Relaxed point defects in Ca3MoO6 (R-3)

Each is one defect in a periodic cell, named by the atoms that it adds and removes. Nearby atoms may have rearranged, and its site needn't be the most stable one. Unless it was free, the lattice is the bulk crystal's, which may come from another functional.

One interstitial Zn atom (Ca24Mo8O48Zn, charge +1, atomic moments summing to 0.9 μB), loosely relaxed in r2SCAN:
81
Lattice="0 0 -10.9386 -9.3468 5.3964 -3.6462 9.3468 5.3964 -3.6462" pbc="T T T"
O 0.585 9.391 -16.777
Ca -1.621 8.739 -16.073
O 5.348 6.559 -15.361
O 3.152 8.285 -15.378
Zn -0.01 10.776 -15.222
Mo 9.34 5.393 -14.473
O -0.969 9.51 -13.89
O 0.582 3.934 -13.477
O -1.511 5.611 -13.484
O 0.964 6.611 -13.522
Ca 2.345 8.441 -13.253
Ca -3.743 5.931 -13.242
Ca 5.548 5.895 -13.152
O 7.833 5.602 -13.138
Mo -0.003 10.787 -12.561
Ca -1.449 3.574 -12.375
Ca -6.762 5.021 -12.432
Ca 2.308 5.058 -12.365
Ca -0.842 7.558 -12.389
O -5.549 6.901 -12.149
O 3.693 6.876 -12.107
O -3.093 7.909 -12.099
O -0.577 1.471 -11.875
O -3.67 3.987 -11.758
O 3.01 2.887 -11.712
O 5.599 3.927 -11.73
O 0.654 9.281 -11.687
Mo 4.632 8.106 -10.988
O -7.765 5.198 -10.251
O -0.988 4.232 -10.238
O 1.604 5.22 -10.182
O -0.599 6.995 -10.165
O 5.241 6.656 -9.868
O -4.104 6.679 -9.834
O 3.113 8.323 -9.828
Ca 6.139 4.547 -9.606
Ca -3.263 4.583 -9.596
O 0.921 1.196 -9.503
Ca 2.323 3.04 -9.509
Ca 0.878 8.637 -9.464
Mo 0.013 5.475 -9.146
Ca -0.971 2.424 -8.779
Ca -6.128 6.282 -8.74
Ca 3.227 6.266 -8.715
Ca -2.372 7.744 -8.729
O -3.199 2.539 -8.498
O -5.302 4.159 -8.455
O 4.107 4.155 -8.464
O -0.965 9.537 -8.193
O 0.6 3.982 -8.083
O -1.615 5.621 -8.11
O 0.995 6.747 -8.068
O 7.717 5.602 -8.034
Mo 4.703 2.73 -7.344
O -0.617 1.464 -6.607
O -3.167 7.821 -6.595
O -5.748 6.781 -6.525
O 3.721 6.795 -6.534
O 3.145 2.928 -6.225
O -3.735 3.902 -6.188
O 5.661 3.937 -6.185
Ca 0.868 3.201 -5.955
Ca -2.339 5.676 -5.948
Ca 1.472 7.258 -5.863
Ca 7.046 5.728 -5.812
Mo 4.739 8.046 -5.501
Ca -2.377 2.348 -5.095
Ca -5.534 4.869 -5.083
Ca 3.817 4.864 -5.072
O -0.596 6.753 -4.859
O -0.948 4.122 -4.812
O 1.549 5.158 -4.819
O -7.787 5.182 -4.604
O -4.06 6.586 -4.465
O 0.985 1.312 -4.387
Mo 0.015 5.356 -3.7
O -2.988 2.422 -2.877
O -5.184 4.14 -2.948
O 4.025 4.179 -2.888
Ca 1.437 1.836 -2.176
Mo 4.599 2.671 -1.855

One interstitial B atom (BCa24Mo8O48, charge +3), loosely relaxed in r2SCAN:
81
Lattice="0 0 -10.9386 -9.3468 5.3964 -3.6462 9.3468 5.3964 -3.6462" pbc="T T T"
O 0.577 9.387 -17.11
Ca -1.601 9.033 -16.359
O 5.32 6.601 -15.389
O -4.051 6.643 -15.343
O 3.077 8.322 -15.345
B -0.276 7.694 -14.523
O -0.859 8.841 -14.142
O 0.659 6.99 -13.73
O -1.497 5.576 -13.474
O 7.792 5.727 -13.527
O 0.623 4.009 -13.323
Ca -3.831 5.904 -13.17
Ca 5.507 5.994 -13.217
Ca 2.399 8.506 -13.165
Mo 4.652 2.711 -12.762
Ca -7.032 5.068 -12.338
Ca -1.529 3.476 -12.239
Ca 2.44 5.071 -12.235
O 3.68 6.927 -12.106
Ca -0.973 7.595 -12.068
O -3.165 7.864 -12.099
O -5.647 6.872 -12.04
O 5.676 4.037 -11.818
O -3.687 3.977 -11.705
O 0.609 9.32 -11.696
O 3.095 2.952 -11.649
Mo 0.016 0.042 -10.958
O -0.982 4.133 -10.138
O -7.756 5.234 -10.091
O 1.588 5.198 -10.145
O -0.609 6.917 -10.05
O 5.241 6.609 -9.851
O 0.95 1.252 -9.827
O -4.073 6.665 -9.818
O 3.145 8.3 -9.788
Ca 6.103 4.45 -9.65
Ca 2.34 3.046 -9.493
Ca -3.214 4.548 -9.517
Ca 0.894 8.588 -9.438
Mo 0.004 5.383 -9.053
Ca -0.881 2.184 -8.68
Ca 3.233 6.24 -8.68
Ca -2.356 7.746 -8.71
Ca -6.006 6.312 -8.642
O -3.144 2.498 -8.402
O 4.113 4.129 -8.446
O -5.242 4.172 -8.385
O -0.966 9.564 -8.38
O 7.759 5.415 -8.216
O 0.626 3.871 -8.048
O -1.589 5.588 -8.006
O 1.01 6.639 -8.002
Mo -4.678 2.709 -7.275
Mo 4.669 2.71 -7.296
O -3.152 7.834 -6.595
O -0.561 1.411 -6.486
O -5.692 6.809 -6.471
O 3.685 6.808 -6.507
O 5.63 3.921 -6.171
O 3.143 2.936 -6.13
O -3.706 3.892 -6.114
Ca 0.931 3.222 -5.979
Ca 7.032 5.712 -5.918
Ca -2.404 5.757 -5.894
Ca 1.514 7.286 -5.9
Mo 0.168 0.142 -5.266
Ca -2.413 2.262 -5.084
Ca -5.53 4.864 -5.029
Ca 3.833 4.896 -5.043
O -0.951 4.121 -4.804
O -7.793 5.184 -4.779
O 1.477 5.211 -4.678
O -0.616 6.973 -4.741
O 0.998 1.384 -4.279
Mo -0.046 5.119 -3.618
O -3.056 2.476 -2.903
O -5.295 4.192 -2.866
O 3.99 4.196 -2.867
Ca 1.539 1.864 -2.077
Mo -4.668 2.701 -1.833
O -0.549 1.433 -1.224

One interstitial B atom (BCa24Mo8O48, charge +1), loosely relaxed in r2SCAN:
81
Lattice="0 0 -10.9386 -9.3468 5.3964 -3.6462 9.3468 5.3964 -3.6462" pbc="T T T"
O 0.592 9.343 -17.142
Ca -1.466 8.904 -16.109
O -4.044 6.606 -15.398
O 3.056 8.336 -15.415
O 5.249 6.619 -15.344
O -0.875 9.672 -14.026
B 0.027 10.776 -13.994
O 0.582 3.968 -13.457
O -1.54 5.591 -13.499
O 7.798 5.611 -13.483
O 0.953 6.616 -13.514
Ca 2.323 8.451 -13.288
Ca -3.792 5.92 -13.226
Ca 5.53 5.916 -13.183
Ca -6.974 5.067 -12.474
Ca -1.472 3.551 -12.389
Ca 2.327 5.074 -12.365
Ca -0.853 7.479 -12.367
O -5.589 6.883 -12.117
O 3.688 6.903 -12.131
O -3.087 7.917 -12.127
O 5.696 3.977 -11.769
O 3.112 2.94 -11.696
O -3.7 3.988 -11.747
O 0.669 9.161 -11.571
Mo 4.631 8.108 -10.997
O -7.913 5.179 -10.384
O -0.994 4.127 -10.221
O 1.605 5.184 -10.189
O -0.6 6.896 -10.182
O -4.068 6.664 -9.861
O 5.244 6.66 -9.874
O 0.954 1.239 -9.839
O 3.138 8.306 -9.819
Ca -3.227 4.545 -9.577
Ca 6.158 4.556 -9.645
Ca 2.357 3.047 -9.535
Ca 0.892 8.535 -9.371
Mo -0.004 5.38 -9.148
Ca -0.898 2.207 -8.789
Ca -2.339 7.741 -8.751
Ca 3.233 6.241 -8.718
Ca -6.049 6.313 -8.734
O -3.163 2.507 -8.463
O 4.136 4.148 -8.486
O -5.31 4.158 -8.482
O -0.962 9.564 -8.427
O 0.599 3.873 -8.111
O -1.604 5.596 -8.102
O 0.994 6.626 -8.049
O 7.541 5.636 -7.947
Mo 4.707 2.726 -7.352
O -0.502 1.316 -6.679
O -3.084 7.861 -6.588
O -5.672 6.824 -6.541
O 3.693 6.806 -6.544
O 3.144 2.921 -6.229
O -3.742 3.938 -6.212
O 5.622 3.917 -6.171
Ca 0.872 3.19 -5.983
Ca -2.325 5.724 -5.933
Ca 1.463 7.226 -5.89
Ca 6.946 5.752 -5.742
Mo -4.66 8.098 -5.508
Ca -2.452 2.4 -5.078
Ca -5.538 4.898 -5.106
Ca 3.793 4.872 -5.073
O -0.947 4.116 -4.829
O 1.529 5.141 -4.827
O -7.802 5.185 -4.783
O -0.589 6.796 -4.821
Mo -0.019 0.023 -4.543
O 1.101 1.428 -4.287
Mo 0.007 5.357 -3.7
O -3.069 2.473 -2.89
O -5.261 4.189 -2.942
O 4.051 4.196 -2.897
Ca 1.509 1.906 -2.087
Mo -4.679 2.708 -1.858
O -0.587 1.446 -1.138
Mo -0.003 0.004 -0.015

One interstitial B atom (BCa24Mo8O48, atomic moments summing to 0.9 μB), loosely relaxed in r2SCAN:
81
Lattice="0 0 -10.9386 -9.3468 5.3964 -3.6462 9.3468 5.3964 -3.6462" pbc="T T T"
O 0.595 9.331 -17.162
Ca -1.455 8.907 -16.117
O -4.043 6.606 -15.395
O 5.26 6.616 -15.355
O 3.063 8.324 -15.417
O -0.862 9.607 -14.054
B 0.036 10.707 -13.922
O -1.538 5.607 -13.489
O 7.796 5.612 -13.472
O 0.956 6.624 -13.519
O 0.573 3.982 -13.443
Ca 2.303 8.477 -13.286
Ca -3.788 5.923 -13.223
Ca 5.533 5.92 -13.19
Ca -6.986 5.06 -12.484
Ca -1.473 3.558 -12.379
Ca 2.325 5.08 -12.371
Ca -0.84 7.542 -12.391
O -5.588 6.88 -12.124
O 3.686 6.907 -12.147
O -3.084 7.916 -12.128
O 5.692 3.978 -11.773
O 3.104 2.938 -11.711
O -3.702 3.994 -11.738
O 0.682 9.17 -11.546
Mo 4.625 8.108 -10.996
O -7.907 5.135 -10.434
O -0.999 4.104 -10.201
O 1.606 5.172 -10.19
O -0.595 6.88 -10.191
O -4.078 6.662 -9.862
O 5.229 6.656 -9.886
O 0.951 1.242 -9.833
O 3.139 8.303 -9.809
Ca -3.234 4.543 -9.566
Ca 6.207 4.577 -9.638
Ca 2.358 3.039 -9.542
Ca 0.891 8.533 -9.358
Mo -0.008 5.367 -9.151
Ca -2.341 7.742 -8.762
Ca -0.887 2.165 -8.73
Ca 3.236 6.231 -8.722
Ca -6.099 6.309 -8.749
O -3.157 2.504 -8.457
O 4.145 4.144 -8.505
O -5.311 4.161 -8.487
O -0.967 9.565 -8.429
O 0.596 3.864 -8.107
O -1.607 5.6 -8.101
O 7.466 5.686 -7.98
O 0.996 6.613 -8.049
Mo 4.708 2.728 -7.359
O -0.499 1.256 -6.615
O 3.699 6.803 -6.55
O -3.085 7.861 -6.595
O -5.656 6.821 -6.547
O 3.145 2.935 -6.251
O -3.745 3.944 -6.215
O 5.619 3.914 -6.168
Ca 0.869 3.171 -5.962
Ca -2.33 5.725 -5.931
Ca 1.465 7.224 -5.889
Ca 6.961 5.753 -5.788
Mo -4.66 8.1 -5.511
Ca -2.446 2.386 -5.081
Ca -5.542 4.904 -5.112
Ca 3.795 4.872 -5.078
O -0.956 4.126 -4.824
O 1.531 5.142 -4.822
O -7.802 5.191 -4.782
O -0.589 6.792 -4.828
Mo -0.012 0.05 -4.389
O 1.14 1.539 -4.328
Mo 0.003 5.361 -3.696
O -3.066 2.502 -2.886
O -5.258 4.19 -2.945
O 4.05 4.203 -2.901
Ca 1.497 1.897 -2.135
Mo -4.675 2.71 -1.859
O -0.592 1.453 -1.133
Mo -0.009 0.015 -0.023

One interstitial B atom (BCa24Mo8O48, charge +2, atomic moments summing to 0.9 μB), loosely relaxed in r2SCAN:
81
Lattice="0 0 -10.9386 -9.3468 5.3964 -3.6462 9.3468 5.3964 -3.6462" pbc="T T T"
O 0.581 9.399 -17.103
Ca -1.61 9.039 -16.365
O -0.616 7.053 -15.675
O 5.301 6.594 -15.382
O -4.063 6.633 -15.342
O 3.093 8.333 -15.346
B -0.269 7.758 -14.506
O -0.9 8.886 -14.115
O 0.694 7.097 -13.714
O 7.787 5.731 -13.519
O -1.496 5.638 -13.445
O 0.59 3.942 -13.319
Ca -3.811 5.909 -13.169
Ca 5.494 5.981 -13.21
Ca 2.427 8.504 -13.158
Ca -1.477 3.515 -12.297
Ca -7.024 5.069 -12.341
Ca 2.36 5.055 -12.299
O 3.677 6.907 -12.089
Ca -0.961 7.553 -12.067
O -3.158 7.873 -12.081
O -5.642 6.874 -12.049
O 5.67 4.027 -11.815
O 3.089 2.953 -11.659
O -3.669 3.977 -11.714
O 0.608 9.308 -11.685
Mo 0.016 0.048 -10.959
Mo 4.676 8.092 -10.911
O -0.978 4.132 -10.14
O -7.742 5.206 -10.1
O 1.585 5.197 -10.15
O -0.617 6.918 -10.029
O 0.951 1.257 -9.826
O 5.253 6.607 -9.848
O -4.075 6.655 -9.82
O 3.141 8.297 -9.786
Ca 6.134 4.447 -9.649
Ca 2.346 3.051 -9.504
Ca -3.207 4.538 -9.524
Ca 0.886 8.585 -9.434
Mo 0.007 5.371 -9.044
Ca -0.881 2.181 -8.679
Ca 3.235 6.238 -8.688
Ca -2.366 7.73 -8.698
Ca -6.011 6.301 -8.648
O -3.145 2.49 -8.407
O 4.12 4.131 -8.449
O -5.227 4.171 -8.379
O -0.976 9.55 -8.359
O 7.764 5.423 -8.192
O 0.633 3.864 -8.044
O -1.587 5.574 -7.996
O 1.015 6.638 -8.004
Mo 4.664 2.713 -7.293
O -3.152 7.811 -6.583
O -0.563 1.365 -6.51
O -5.705 6.81 -6.478
O 3.691 6.819 -6.519
O 5.62 3.917 -6.154
O 3.138 2.926 -6.137
O -3.717 3.889 -6.11
Ca 0.897 3.237 -5.931
Ca 7.02 5.706 -5.905
Ca 1.516 7.295 -5.892
Ca -2.35 5.715 -5.843
Mo 0.164 0.109 -5.285
Ca -2.378 2.276 -5.071
Ca -5.538 4.872 -5.037
Ca 3.802 4.903 -5.047
O -0.946 4.03 -4.829
O -7.805 5.188 -4.787
O 1.482 5.253 -4.742
O 1.009 1.343 -4.307
Mo -0.043 5.202 -3.643
O -3.058 2.46 -2.895
O -5.288 4.199 -2.871
O 3.997 4.19 -2.876
Ca 1.504 1.888 -2.11
Mo -4.655 2.705 -1.834
Mo 4.646 2.701 -1.826
O -0.572 1.419 -1.211

One interstitial S atom (Ca24Mo8O48S, charge -2), loosely relaxed in r2SCAN:
81
Lattice="0 0 -10.9386 -9.3468 5.3964 -3.6462 9.3468 5.3964 -3.6462" pbc="T T T"
Ca -1.446 8.925 -15.984
O -4.035 6.567 -15.366
S 0.93 8.622 -15.07
O 3.668 8.521 -14.935
O -1.123 9.712 -13.742
O 7.835 5.56 -13.459
O 0.599 3.893 -13.428
O -1.534 5.615 -13.437
O 0.948 6.472 -13.369
Ca -3.775 5.917 -13.174
Ca 5.562 5.891 -13.198
Ca 2.354 8.442 -13.012
Mo -4.617 2.742 -12.676
Ca -0.843 7.65 -12.464
Ca -1.399 3.522 -12.381
Ca 2.352 5 -12.367
Ca -6.981 5.053 -12.348
O -5.615 6.89 -12.084
O -3.138 7.91 -12.06
O 3.754 6.835 -12.043
O -3.466 4.125 -11.8
O 3.116 2.888 -11.679
O 5.675 3.966 -11.697
O 0.58 9.335 -11.711
O -0.653 6.833 -10.269
O -0.996 4.027 -10.172
O 1.589 5.113 -10.225
O -7.776 5.446 -10.053
O 0.961 1.156 -9.816
O -4.117 6.658 -9.796
O 5.227 6.667 -9.755
O 3.107 8.293 -9.828
Ca -3.256 4.518 -9.604
Ca 2.326 3.013 -9.525
Ca 6.092 4.585 -9.481
Ca 0.823 8.629 -9.542
Mo -0.031 5.355 -9.216
Ca -0.85 2.125 -8.689
Ca -6.162 6.298 -8.653
Ca 3.206 6.273 -8.67
Ca -2.346 7.754 -8.731
O -1.039 9.598 -8.594
O -3.138 2.477 -8.427
O 4.044 4.153 -8.412
O -5.23 4.171 -8.348
O 0.979 6.658 -8.223
O 0.61 3.9 -8.077
O -1.608 5.602 -8.106
O 7.69 5.693 -7.997
Mo -0.003 10.756 -7.371
Mo -4.659 2.69 -7.281
Mo 4.658 2.704 -7.282
O 0.56 9.186 -6.684
O -0.692 1.587 -6.487
O -5.634 6.81 -6.509
O -3.051 7.86 -6.532
O 3.595 6.894 -6.41
O 3.127 2.923 -6.151
O 5.592 3.926 -6.16
O -3.743 3.888 -6.107
Ca 1.286 7.031 -6.061
Ca 0.843 3.198 -5.872
Ca -2.349 5.659 -5.918
Ca 6.994 5.76 -5.892
Mo -4.643 8.073 -5.459
Mo -0.038 0.095 -5.433
Ca -2.371 2.362 -4.983
Ca -5.567 4.861 -5.027
Ca 3.788 4.918 -5.048
O -7.791 5.228 -4.902
O 1.522 5.135 -4.783
O -0.701 6.652 -4.801
O -0.969 4.072 -4.749
O 5.349 6.54 -4.431
O 0.929 1.386 -4.33
Mo -0.02 5.345 -3.615
O 4.077 4.175 -2.88
O -3.032 2.514 -2.828
O -5.311 4.193 -2.835
Ca 1.468 1.854 -2.229
O -0.58 1.415 -1.204

One interstitial S atom (Ca24Mo8O48S), loosely relaxed in r2SCAN:
81
Lattice="0 0 -10.9386 -9.3468 5.3964 -3.6462 9.3468 5.3964 -3.6462" pbc="T T T"
O 0.656 9.361 -17.228
Ca -1.556 8.838 -16.65
Mo 4.685 8.063 -16.383
O -4.08 6.573 -15.355
O 5.3 6.554 -15.348
O 3.1 8.302 -15.3
Mo -0.051 5.395 -14.569
S -0.495 8.87 -14.304
O 7.797 5.681 -13.555
O 0.575 3.956 -13.426
O -1.548 5.6 -13.379
O 0.884 6.624 -13.384
Ca -3.807 5.88 -13.177
Ca 5.519 5.915 -13.178
Ca 2.265 8.462 -13.139
Ca -1.45 3.507 -12.337
Ca -7.034 5.018 -12.314
Ca 2.298 5.054 -12.348
O -5.636 6.848 -12.098
O 3.685 6.864 -12.091
Ca -0.877 7.408 -12.102
O -3.117 7.853 -12.076
O 5.768 3.905 -11.874
O 3.083 2.906 -11.69
O -3.664 3.944 -11.704
O 0.657 9.449 -11.548
Mo 0.034 0.065 -10.961
Mo -4.671 8.077 -10.973
Mo 4.642 8.043 -10.927
O 8.391 5.088 -10.716
O -0.953 4.085 -10.151
O 1.603 5.156 -10.146
O -7.685 5.293 -10.102
O -0.581 6.882 -10.019
O -4.086 6.591 -9.874
O 0.936 1.217 -9.769
O 5.241 6.574 -9.839
O 3.124 8.246 -9.771
Ca 6.191 4.451 -9.683
Ca 2.34 3.018 -9.527
Ca -3.197 4.462 -9.521
Ca 0.868 8.579 -9.412
Mo 0.021 5.302 -9.033
Ca -2.368 7.661 -8.781
Ca 3.23 6.2 -8.667
Ca -6.053 6.253 -8.681
Ca -0.868 2.02 -8.479
O 4.131 4.092 -8.491
O -3.14 2.436 -8.392
O -5.253 4.104 -8.403
O -1.009 9.501 -8.314
O 7.741 5.46 -8.156
O 0.659 3.822 -8.035
O -1.607 5.511 -8.031
O 1.012 6.567 -7.963
O -3.215 7.69 -6.685
O -5.717 6.758 -6.495
O 3.684 6.782 -6.488
O -0.581 1.823 -6.245
O 3.167 2.908 -6.167
O 5.629 3.878 -6.173
O -3.759 3.856 -6.121
Ca -2.378 5.634 -5.887
Ca 7.035 5.659 -5.914
Ca 0.926 3.335 -5.812
Ca 1.485 7.245 -5.81
Mo -4.711 8.044 -5.483
Mo 0.105 0.141 -5.373
Ca -2.395 2.314 -5.021
Ca -5.563 4.838 -5.041
Ca 3.829 4.86 -5.034
O -0.601 6.711 -4.891
O -7.81 5.218 -4.823
O -1.006 4.146 -4.668
O 1.571 5.215 -4.669
O 1.045 1.372 -4.37
O -5.291 4.154 -2.859
O 4.025 4.158 -2.87
O -3.066 2.42 -2.848
Ca 1.479 1.881 -2.223
O -0.558 1.395 -1.249

One interstitial S atom (Ca24Mo8O48S, charge +2), loosely relaxed in r2SCAN:
81
Lattice="0 0 -10.9386 -9.3468 5.3964 -3.6462 9.3468 5.3964 -3.6462" pbc="T T T"
O 0.585 9.42 -17.143
Ca -1.661 9.062 -16.597
O -0.636 7.226 -15.533
O -4.071 6.611 -15.343
O 3.118 8.308 -15.305
Mo 0.077 5.164 -14.404
O -0.996 9.697 -14.428
S -0.192 8.3 -14.33
O 7.78 5.798 -13.591
O -1.522 5.486 -13.457
O 0.604 3.804 -13.389
O 0.987 6.419 -13.332
Ca -3.833 5.881 -13.179
Ca 5.486 5.99 -13.225
Ca 2.359 8.409 -13.149
Ca -1.524 3.423 -12.251
Ca -7.046 5.051 -12.3
Ca 2.422 5.026 -12.21
O -5.638 6.862 -12.071
O 3.716 6.874 -12.057
O -3.119 7.857 -12.11
Ca -0.942 7.227 -12.048
O 5.664 3.994 -11.854
O 0.43 9.253 -11.845
O 3.076 2.877 -11.664
O -3.677 3.958 -11.699
Mo 0.032 0.067 -10.976
Mo 4.671 8.093 -10.912
O -0.973 4.155 -10.145
O -7.725 5.244 -10.084
O 1.598 5.196 -10.101
O -0.611 6.919 -9.956
O -4.071 6.636 -9.858
O 0.95 1.256 -9.836
O 5.266 6.642 -9.809
O 3.118 8.292 -9.799
Ca 6.155 4.482 -9.67
Ca 2.347 3.038 -9.495
Ca -3.216 4.526 -9.512
Ca 0.852 8.596 -9.485
Mo 0.017 5.366 -8.984
Ca -0.883 2.179 -8.661
Ca 3.238 6.247 -8.666
Ca -6.028 6.28 -8.695
Ca -2.386 7.71 -8.726
O 4.138 4.122 -8.479
O -3.144 2.488 -8.402
O -5.261 4.134 -8.403
O -1.006 9.525 -8.316
O 7.735 5.542 -8.199
O 0.642 3.843 -8.034
O -1.585 5.544 -7.963
O 1.012 6.629 -7.953
Mo 4.686 2.706 -7.328
O -3.191 7.76 -6.63
O -0.558 1.548 -6.463
O -5.691 6.764 -6.506
O 3.666 6.806 -6.492
O 3.148 2.926 -6.173
O 5.622 3.902 -6.176
O -3.725 3.919 -6.12
Ca 0.913 3.288 -5.914
Ca 7.023 5.682 -5.939
Ca -2.373 5.741 -5.818
Ca 1.488 7.33 -5.825
Mo 4.676 8.083 -5.472
Mo 0.109 0.166 -5.353
Ca -2.369 2.362 -5.055
Ca 3.806 4.882 -5.051
Ca -5.545 4.844 -5.029
O -0.92 4.249 -4.79
O -7.808 5.149 -4.82
O 1.466 5.253 -4.746
O 5.315 6.567 -4.46
O 1.013 1.321 -4.313
O -3.064 2.465 -2.889
O -5.31 4.176 -2.858
O 3.976 4.16 -2.879
Ca 1.55 1.79 -2.143
Mo 4.627 2.672 -1.835
O -0.538 1.387 -1.292

One interstitial S atom (Ca24Mo8O48S, charge +4), loosely relaxed in r2SCAN:
81
Lattice="0 0 -10.9386 -9.3468 5.3964 -3.6462 9.3468 5.3964 -3.6462" pbc="T T T"
Ca -1.821 9.037 -16.7
O 0.49 9.27 -16.274
O -0.503 7.247 -15.542
O -4.043 6.634 -15.374
O 3.133 8.259 -15.341
S 0.16 8.546 -14.931
Mo 0.104 5.231 -14.414
O -0.988 9.292 -14.27
O -1.495 5.577 -13.483
O 7.776 5.81 -13.532
O 0.606 3.851 -13.393
O 0.958 6.521 -13.348
Ca -3.79 5.922 -13.215
Ca 5.446 6.026 -13.218
Ca 2.394 8.414 -13.132
Ca -1.536 3.539 -12.306
Ca -6.876 5.081 -12.286
Ca 2.409 5.051 -12.239
Ca -0.901 7.473 -12.229
O -5.601 6.894 -12.12
O -3.108 7.904 -12.138
O 3.713 6.888 -12.037
O 5.657 3.993 -11.89
O 0.531 9.296 -11.787
O 3.053 2.872 -11.665
O -3.677 3.977 -11.728
Mo -0.099 0.233 -11.046
O -0.951 4.104 -10.172
O -7.738 5.227 -10.101
O 1.612 5.171 -10.141
O -0.6 6.903 -10.128
O -4.062 6.638 -9.904
O 0.915 1.157 -9.803
O 5.297 6.67 -9.822
O 3.132 8.329 -9.809
Ca 6.11 4.503 -9.707
Ca 2.34 3.038 -9.489
Ca -3.207 4.527 -9.546
Ca 0.879 8.564 -9.496
Mo 0.014 5.369 -9.102
Ca -2.352 7.677 -8.799
Ca 3.264 6.245 -8.741
Ca -5.979 6.302 -8.686
Ca -0.888 2.218 -8.602
O 4.14 4.135 -8.494
O -3.137 2.502 -8.414
O -5.233 4.149 -8.423
O 7.768 5.51 -8.219
O 0.637 3.889 -8.054
O 1.02 6.684 -8.069
O -1.567 5.58 -8.044
O -0.893 9.425 -8.007
Mo 4.703 2.72 -7.352
Mo -4.66 2.727 -7.27
O -3.282 7.734 -6.724
O 3.767 6.78 -6.557
O -0.521 1.493 -6.463
O -5.742 6.722 -6.474
O 3.169 2.931 -6.198
O 5.666 3.892 -6.176
O -3.712 3.937 -6.123
Ca 6.906 5.731 -6.06
Ca 1.63 7.173 -5.998
Ca 0.934 3.32 -5.932
Ca -2.375 5.736 -5.901
Mo 0.166 0.181 -5.291
Ca -2.341 2.395 -5.079
Ca -5.535 4.839 -5.016
Ca 3.845 4.851 -5.043
O -0.894 4.323 -4.808
O 1.523 5.264 -4.739
O -7.866 5.109 -4.634
O 5.362 6.571 -4.476
O 1.046 1.361 -4.289
O -3.021 2.5 -2.907
O -5.3 4.176 -2.863
O 3.952 4.15 -2.883
Ca 1.569 1.824 -2.134
Mo -4.646 2.688 -1.832
Mo 4.587 2.659 -1.847
O -0.606 1.413 -1.349

One interstitial S atom (Ca24Mo8O48S, charge -1, atomic moments summing to 0.8 μB), loosely relaxed in r2SCAN:
81
Lattice="0 0 -10.9386 -9.3468 5.3964 -3.6462 9.3468 5.3964 -3.6462" pbc="T T T"
Ca -1.523 8.961 -16.029
O 3.565 8.466 -14.996
S 0.765 8.658 -14.899
Mo 0.029 5.353 -14.551
O -1.206 9.779 -13.73
O 0.606 3.89 -13.469
O -1.521 5.618 -13.476
O 7.825 5.585 -13.482
O 0.978 6.453 -13.332
Ca -3.783 5.905 -13.186
Ca 5.546 5.902 -13.201
Ca 2.375 8.403 -12.964
Mo -4.624 2.732 -12.689
Ca -0.859 7.639 -12.457
Ca -1.403 3.539 -12.37
Ca -7.001 5.015 -12.358
Ca 2.374 4.985 -12.333
O -5.63 6.855 -12.08
O -3.151 7.899 -12.09
O 3.773 6.816 -12.011
O -3.503 4.1 -11.784
O 3.09 2.852 -11.704
O 5.632 3.971 -11.713
O 0.538 9.343 -11.697
Mo -4.688 8.081 -10.939
O -0.631 6.838 -10.255
O -0.988 4.04 -10.167
O 1.602 5.127 -10.199
O -7.81 5.258 -10.137
O 0.957 1.149 -9.803
O -4.104 6.647 -9.811
O 3.114 8.303 -9.834
O 5.247 6.69 -9.719
Ca -3.238 4.516 -9.586
Ca 2.322 2.999 -9.528
Ca 6.021 4.575 -9.503
Ca 0.83 8.613 -9.532
Mo -0.023 5.358 -9.19
Ca -0.851 2.127 -8.679
Ca -6.163 6.243 -8.72
Ca 3.195 6.265 -8.683
Ca -2.344 7.748 -8.736
O -1.02 9.594 -8.552
O -3.128 2.468 -8.416
O 4.027 4.132 -8.417
O -5.217 4.151 -8.365
O 0.978 6.655 -8.158
O 0.614 3.888 -8.083
O -1.602 5.603 -8.098
O 7.718 5.726 -7.952
Mo 0.009 10.776 -7.371
Mo -4.635 2.694 -7.264
O -5.635 6.8 -6.554
O 0.6 9.232 -6.605
O -0.665 1.601 -6.467
O -3.056 7.868 -6.541
O 3.637 6.875 -6.448
O 3.132 2.905 -6.159
O 5.604 3.914 -6.182
O -3.719 3.916 -6.116
Ca 1.376 7.133 -6.022
Ca 0.863 3.224 -5.892
Ca -2.31 5.706 -5.899
Ca 6.988 5.758 -5.85
Mo -4.671 8.06 -5.488
Mo -0.099 0.092 -5.399
Ca 3.804 4.895 -5.064
Ca -2.361 2.402 -4.974
Ca -5.559 4.866 -5.043
O -7.794 5.225 -4.901
O -0.945 4.14 -4.773
O 1.547 5.179 -4.792
O -0.606 6.757 -4.795
O 0.994 1.364 -4.417
O 5.336 6.543 -4.431
O -4.038 6.572 -4.442
O 4.06 4.169 -2.891
O -3.02 2.516 -2.819
O -5.32 4.178 -2.848
Ca 1.473 1.833 -2.278
O -0.559 1.429 -1.207
